Relaxed structures: P4/mmm NbRu(110) on I41/amd YSi2(103)

5 cells of NbRu(110) on 2 of YSi2(103), with [1-1-2] along [010]; the film is strained by +4.0% and −2.1% in the plane and −1.0% along its normal. The learned potential PET-MAD placed the film on the substrate, for up to three pairs of terminations. DFT then relaxed up to 6 Å on each side of the interface, with the rest of the substrate held and the rest of the film rigid, and the same atoms of each slab alone.

The interface (30 Nb, 30 Ru, 32 Si and 16 Y atoms), relaxed in r2SCAN+rVV10:
108
Lattice="-7.9054 0 0 -1.9764 -9.4018 0 0 0 38.4" pbc="T T F"
Si -5.936 -4.821 7.361
Si -1.983 -4.821 7.361
Si -5.929 -0.725 7.923
Si -1.977 -0.725 7.923
Y -7.91 -6.888 8.206
Y -3.957 -6.888 8.206
Si -5.927 -9.158 8.757
Si -1.975 -9.158 8.757
Y -7.912 -2.964 8.82
Y -3.959 -2.964 8.82
Si -5.932 -5.171 9.621
Si -1.979 -5.171 9.621
Si -5.935 -7.438 10.385
Si -1.982 -7.438 10.385
Y -5.932 -0.271 11.134
Y -1.979 -0.271 11.134
Si -5.932 -3.415 11.154
Si -1.979 -3.415 11.154
Y -7.907 -5.61 11.932
Y -3.955 -5.61 11.932
Si -7.908 -2.453 11.896
Si -3.955 -2.453 11.896
Si -5.929 -7.839 12.653
Si -1.976 -7.839 12.653
Si -7.905 -0.655 13.397
Si -3.953 -0.655 13.397
Si -1.962 -6.004 14.134
Y -5.953 -2.812 14.131
Y -1.975 -2.809 14.113
Si -5.931 -6.018 14.162
Y -7.898 -8.173 14.948
Si -7.906 -5.02 14.935
Si -3.938 -5.024 14.902
Y -3.91 -8.153 14.973
Si -3.958 -0.832 15.722
Si -7.921 -0.823 15.769
Si -3.927 -3.16 16.317
Si -7.967 -3.154 16.363
Y -1.99 -5.505 17.123
Y -5.882 -5.385 17.105
Si -1.973 -8.489 17.561
Y -5.942 -1.486 17.773
Y -2.049 -1.385 17.795
Si -6.835 -8.095 18.044
Si -4.301 -7.742 18.285
Si -4.01 -3.768 18.543
Si -7.99 -3.377 18.688
Si -7.755 -5.977 19.175
Nb -8.826 -8.221 20.109
Nb -3.519 -5.811 20.106
Nb -6.077 -4.097 20.216
Nb -3.913 -0.232 20.155
Ru -5.912 -6.987 20.271
Ru -3.473 -8.569 20.417
Ru -1.252 -4.6 20.412
Ru -3.536 -2.78 20.569
Ru -6.202 -1.36 20.562
Nb -0.903 -1.807 20.725
Nb -7.612 -6.027 22.131
Ru -7.086 -8.771 22.434
Ru -2.301 -6.576 22.416
Nb -4.679 -7.653 22.47
Ru -4.856 -4.942 22.472
Ru -7.42 -3.304 22.518
Nb -5.032 -2.154 22.53
Ru -2.62 -0.922 22.587
Nb -7.788 -0.133 22.561
Nb -2.243 -3.786 22.665
Nb -8.711 -7.843 24.411
Nb -1.058 -2.027 24.512
Ru -6.096 -6.802 24.604
Nb -3.44 -5.74 24.638
Ru -8.657 -5.131 24.578
Nb -6.275 -4.072 24.605
Ru -3.458 -8.466 24.664
Ru -3.778 -2.953 24.695
Ru -6.334 -1.246 24.656
Nb -3.914 -0.17 24.665
Ru -7.266 -8.673 26.748
Nb -4.697 -7.73 26.749
Ru -2.128 -6.792 26.748
Nb -7.464 -5.85 26.749
Ru -4.894 -4.912 26.748
Nb -2.325 -3.97 26.749
Ru -7.661 -3.032 26.748
Nb -5.092 -2.089 26.749
Ru -2.523 -1.151 26.748
Nb -7.859 -0.209 26.749
Ru -3.316 -8.67 28.903
Nb -8.648 -7.732 28.937
Ru -6.083 -6.789 28.903
Nb -3.509 -5.852 28.937
Ru -8.85 -4.909 28.903
Nb -6.276 -3.971 28.937
Ru -3.711 -3.029 28.903
Nb -1.137 -2.091 28.937
Ru -6.478 -1.148 28.903
Nb -3.904 -0.21 28.937
Ru -7.253 -8.674 30.907
Ru -2.115 -6.794 30.907
Ru -4.882 -4.913 30.907
Ru -7.649 -3.033 30.907
Ru -2.51 -1.153 30.907
Nb -4.696 -7.722 31.067
Nb -7.463 -5.842 31.067
Nb -2.324 -3.961 31.067
Nb -5.091 -2.081 31.067
Nb -7.858 -0.201 31.067

The strained slab of P4/mmm NbRu(110) alone (30 Nb and 30 Ru atoms), relaxed in r2SCAN+rVV10:
60
Lattice="-7.9054 0 0 -1.9764 -9.4018 0 0 0 24" pbc="T T F"
Nb -3.447 -5.821 6.593
Nb -6.261 -4.027 6.591
Nb -3.859 -0.239 6.556
Ru -3.42 -8.586 6.829
Ru -6.117 -6.745 6.836
Ru -3.644 -3.075 6.836
Ru -6.298 -1.218 6.82
Nb -8.695 -7.925 6.882
Ru -8.828 -4.896 6.875
Nb -0.991 -1.934 6.9
Nb -4.719 -7.671 8.748
Ru -7.093 -8.834 8.83
Ru -2.35 -6.579 8.834
Nb -7.548 -6.009 8.813
Ru -4.868 -4.917 8.827
Nb -2.184 -3.813 8.818
Ru -7.377 -3.245 8.83
Nb -5.012 -2.16 8.752
Ru -2.643 -0.992 8.836
Nb -7.833 -0.211 8.913
Nb -8.73 -7.892 10.842
Nb -1.006 -1.951 10.849
Ru -3.489 -8.495 10.964
Ru -6.083 -6.801 10.999
Nb -3.483 -5.782 10.986
Ru -8.811 -4.925 11.002
Nb -6.249 -4.048 10.985
Ru -3.659 -3.029 11.002
Ru -6.248 -1.329 10.969
Nb -3.878 -0.216 11.008
Ru -7.238 -8.682 13.113
Nb -4.669 -7.74 13.114
Ru -2.099 -6.802 13.113
Nb -7.436 -5.859 13.114
Ru -4.866 -4.921 13.113
Nb -2.297 -3.979 13.114
Ru -7.633 -3.041 13.113
Nb -5.064 -2.099 13.114
Ru -2.495 -1.161 13.113
Nb -7.831 -0.218 13.114
Ru -3.288 -8.679 15.268
Nb -8.619 -7.742 15.302
Ru -6.054 -6.799 15.268
Nb -3.481 -5.861 15.302
Ru -8.821 -4.918 15.268
Nb -6.248 -3.981 15.302
Ru -3.683 -3.038 15.268
Nb -1.109 -2.1 15.302
Ru -6.45 -1.158 15.268
Nb -3.876 -0.22 15.302
Ru -7.225 -8.683 17.272
Ru -2.087 -6.803 17.272
Ru -4.854 -4.923 17.272
Ru -7.62 -3.042 17.272
Ru -2.482 -1.162 17.272
Nb -4.668 -7.732 17.432
Nb -7.434 -5.851 17.432
Nb -2.296 -3.971 17.432
Nb -5.063 -2.091 17.432
Nb -7.83 -0.21 17.432
